Relaxed surfaces of PbPd3Sn5 (P4/nmm)

Miller indices refer to the conventional cell with roughly a = 4.6 Å, c = 19.7 Å. A slab's termination, or an adsorbate's site, needn't be the most stable one. Unless it was free, the lattice is the bulk crystal's, which may come from another functional.

A (001) slab (2 Pb, 6 Pd and 10 Sn atoms), relaxed in r2SCAN with the first 9 atoms held:
18
Lattice="4.6216 0 0 0 4.6216 0 0 0 32.0778" pbc="T T F"
Pd 2.311 0 12.215
Sn 0 0 13.783
Sn 2.311 2.311 13.783
Pd 0 2.311 15.378
Sn 0 0 16.982
Sn 2.311 2.311 16.982
Pd 2.311 0 18.586
Sn 0 0 20.181
Sn 2.311 2.311 20.181
Pb 0 0 7.319
Pb 2.311 2.311 7.319
Pd 0 2.311 9.188
Sn 0 0 10.612
Sn 2.311 2.311 10.612
Pd 0 2.311 21.72
Sn 0 0 23.356
Sn 2.311 2.311 23.356
Pd 2.311 0 24.604

A (001) slab (4 Pb, 12 Pd and 20 Sn atoms), relaxed in r2SCAN:
36
Lattice="4.6216 0 0 0 9.2432 0 0 0 33.9642" pbc="T T F"
Pb 0 9.01 7.434
Pb 2.311 6.741 7.467
Pd 2.311 9.151 9.164
Pd 2.311 4.633 9.316
Sn 2.311 2.237 10.53
Sn 0 0.03 10.607
Sn 0 4.582 10.587
Sn 2.311 6.938 10.657
Pd 0 6.952 12.217
Pd 0 2.283 12.26
Sn 2.311 2.304 13.767
Sn 0 4.619 13.751
Sn 2.311 6.937 13.815
Sn 0 9.227 13.825
Pd 2.311 4.63 15.354
Pd 2.311 9.238 15.404
Sn 2.311 2.323 16.96
Sn 0 4.628 16.954
Sn 2.311 6.926 17.011
Sn 0 9.231 17.005
Pd 0 2.316 18.56
Pd 0 6.924 18.61
Sn 2.311 2.327 20.14
Sn 0 4.617 20.149
Sn 0 0.007 20.197
Sn 2.311 6.935 20.213
Pd 2.311 0.028 21.704
Pd 2.311 4.602 21.748
Sn 0 4.616 23.307
Sn 0 0.074 23.434
Sn 2.311 2.281 23.357
Sn 2.311 6.972 23.378
Pd 0 6.921 24.648
Pd 0 2.403 24.8
Pb 2.311 2.544 26.53
Pb 0 4.813 26.497

A (103) slab (6 Pb, 18 Pd and 30 Sn atoms), relaxed in r2SCAN:
54
Lattice="4.6216 0 0 0 23.9626 0 0 0 23.9857" pbc="T T F"
Pb 0 15.995 7.124
Sn 2.311 19.995 7.327
Sn 2.311 3.933 7.396
Sn 0 7.861 7.385
Sn 2.311 11.784 7.352
Sn 0 23.941 7.377
Pd 0 13.046 8.21
Pd 2.311 9.163 8.338
Pd 2.311 17.417 8.329
Pd 2.311 1.29 8.38
Pd 0 5.243 8.403
Pd 0 21.303 8.356
Pb 2.311 14.624 9.013
Sn 0 10.471 9.142
Sn 0 18.638 9.097
Sn 2.311 22.599 9.139
Sn 0 2.594 9.159
Sn 2.311 6.543 9.185
Pb 0 13.274 11.035
Sn 2.311 17.366 11.036
Sn 2.311 1.291 11.089
Sn 0 5.229 11.119
Sn 2.311 9.152 11.083
Sn 0 21.309 11.062
Pd 0 10.384 11.929
Pd 0 2.578 12.004
Pd 2.311 6.51 12.027
Pd 0 18.685 11.958
Pd 2.311 22.618 11.982
Pd 2.311 14.812 12.057
Sn 2.311 3.886 12.923
Sn 0 7.83 12.949
Sn 0 16.044 12.902
Sn 2.311 19.966 12.866
Sn 0 23.904 12.897
Pb 2.311 11.922 12.951
Sn 0 2.596 14.847
Sn 2.311 14.725 14.843
Sn 0 18.652 14.801
Sn 2.311 22.602 14.826
Sn 2.311 6.558 14.888
Pb 0 10.571 14.973
Pd 2.311 3.893 15.629
Pd 0 16.033 15.648
Pd 2.311 19.953 15.582
Pd 0 23.905 15.606
Pd 0 7.779 15.657
Pd 2.311 12.149 15.775
Sn 2.311 1.255 16.609
Sn 0 13.412 16.634
Sn 2.311 17.335 16.6
Sn 0 21.263 16.59
Sn 0 5.201 16.659
Pb 2.311 9.201 16.862

A (102) slab (6 Pb, 18 Pd and 30 Sn atoms), relaxed in r2SCAN:
54
Lattice="4.6216 0 0 0 21.6197 0 0 0 27.6" pbc="T T F"
Sn 0 5.934 7.375
Sn 2.311 2.02 7.991
Pd 2.311 7.31 8.173
Pb 0 19.69 8.451
Sn 0 8.866 8.591
Pd 0 3.455 8.773
Sn 2.311 4.867 9.285
Sn 2.311 15.601 9.309
Pd 2.311 21.257 9.4
Sn 0 11.689 9.895
Sn 0 0.978 9.969
Pd 0 16.98 9.961
Pb 2.311 18.633 10.538
Sn 2.311 7.936 10.721
Pd 2.311 13.164 10.675
Sn 0 14.609 11.311
Sn 0 3.972 11.44
Pd 0 9.308 11.485
Pd 2.311 5.459 12.006
Sn 2.311 10.803 12.048
Sn 2.311 0.067 12.091
Pb 0 17.674 12.742
Pd 0 1.52 12.753
Sn 0 6.859 12.801
Sn 2.311 2.961 13.423
Sn 2.311 13.66 13.421
Pd 2.311 19.341 13.5
Pd 0 15.007 14.1
Sn 0 9.767 14.177
Sn 0 20.688 14.179
Sn 2.311 5.869 14.799
Pd 2.311 11.208 14.847
Pb 2.311 16.674 14.858
Sn 0 12.661 15.509
Sn 0 1.925 15.552
Pd 0 7.269 15.594
Pd 2.311 3.42 16.115
Sn 2.311 8.756 16.16
Sn 2.311 19.739 16.289
Sn 0 4.792 16.879
Pd 0 21.184 16.925
Pb 0 15.714 17.062
Sn 2.311 11.75 17.631
Pd 2.311 17.368 17.639
Sn 2.311 1.039 17.705
Pd 0 13.09 18.2
Sn 0 7.861 18.315
Sn 0 18.747 18.291
Pd 2.311 9.273 18.827
Sn 2.311 3.862 19.009
Pb 2.311 14.658 19.149
Pd 0 5.418 19.427
Sn 0 10.708 19.609
Sn 2.311 6.794 20.225

A (100) slab (6 Pb, 18 Pd and 30 Sn atoms), relaxed in r2SCAN:
54
Lattice="4.6216 0 0 0 19.5442 0 0 0 25.974" pbc="T T F"
Pb 2.311 19.504 7.009
Sn 2.311 3.36 7.221
Sn 2.311 6.62 7.226
Sn 2.311 9.697 7.21
Sn 2.311 12.974 7.185
Sn 2.311 16.09 7.201
Pd 0 5.019 7.424
Pd 0 11.336 7.385
Pd 0 17.602 7.37
Pb 0 19.535 9.396
Pd 2.311 1.791 9.523
Sn 0 3.307 9.486
Sn 0 6.603 9.542
Sn 0 9.734 9.515
Sn 0 12.965 9.492
Sn 0 16.074 9.515
Pd 2.311 14.511 9.62
Pd 2.311 8.173 9.681
Pd 0 17.665 11.71
Sn 2.311 3.302 11.836
Pd 0 4.944 11.755
Pd 0 11.38 11.768
Pb 2.311 19.522 11.832
Sn 2.311 6.513 11.885
Sn 2.311 9.785 11.895
Sn 2.311 12.981 11.894
Sn 2.311 16.183 11.855
Pb 0 0.022 14.142
Sn 0 3.361 14.119
Sn 0 6.564 14.08
Sn 0 9.759 14.079
Sn 0 13.031 14.089
Sn 0 16.242 14.138
Pd 2.311 8.164 14.206
Pd 2.311 14.601 14.219
Pd 2.311 1.879 14.264
Pd 0 11.371 16.293
Pd 0 5.033 16.354
Sn 2.311 12.941 16.432
Sn 2.311 3.47 16.459
Sn 2.311 6.579 16.482
Sn 2.311 9.811 16.459
Sn 2.311 16.237 16.488
Pd 0 17.753 16.451
Pb 2.311 0.01 16.578
Pd 2.311 1.942 18.604
Pd 2.311 8.208 18.589
Pd 2.311 14.525 18.55
Sn 0 12.924 18.748
Sn 0 3.455 18.773
Sn 0 6.57 18.789
Sn 0 9.847 18.764
Sn 0 16.184 18.753
Pb 0 0.04 18.965
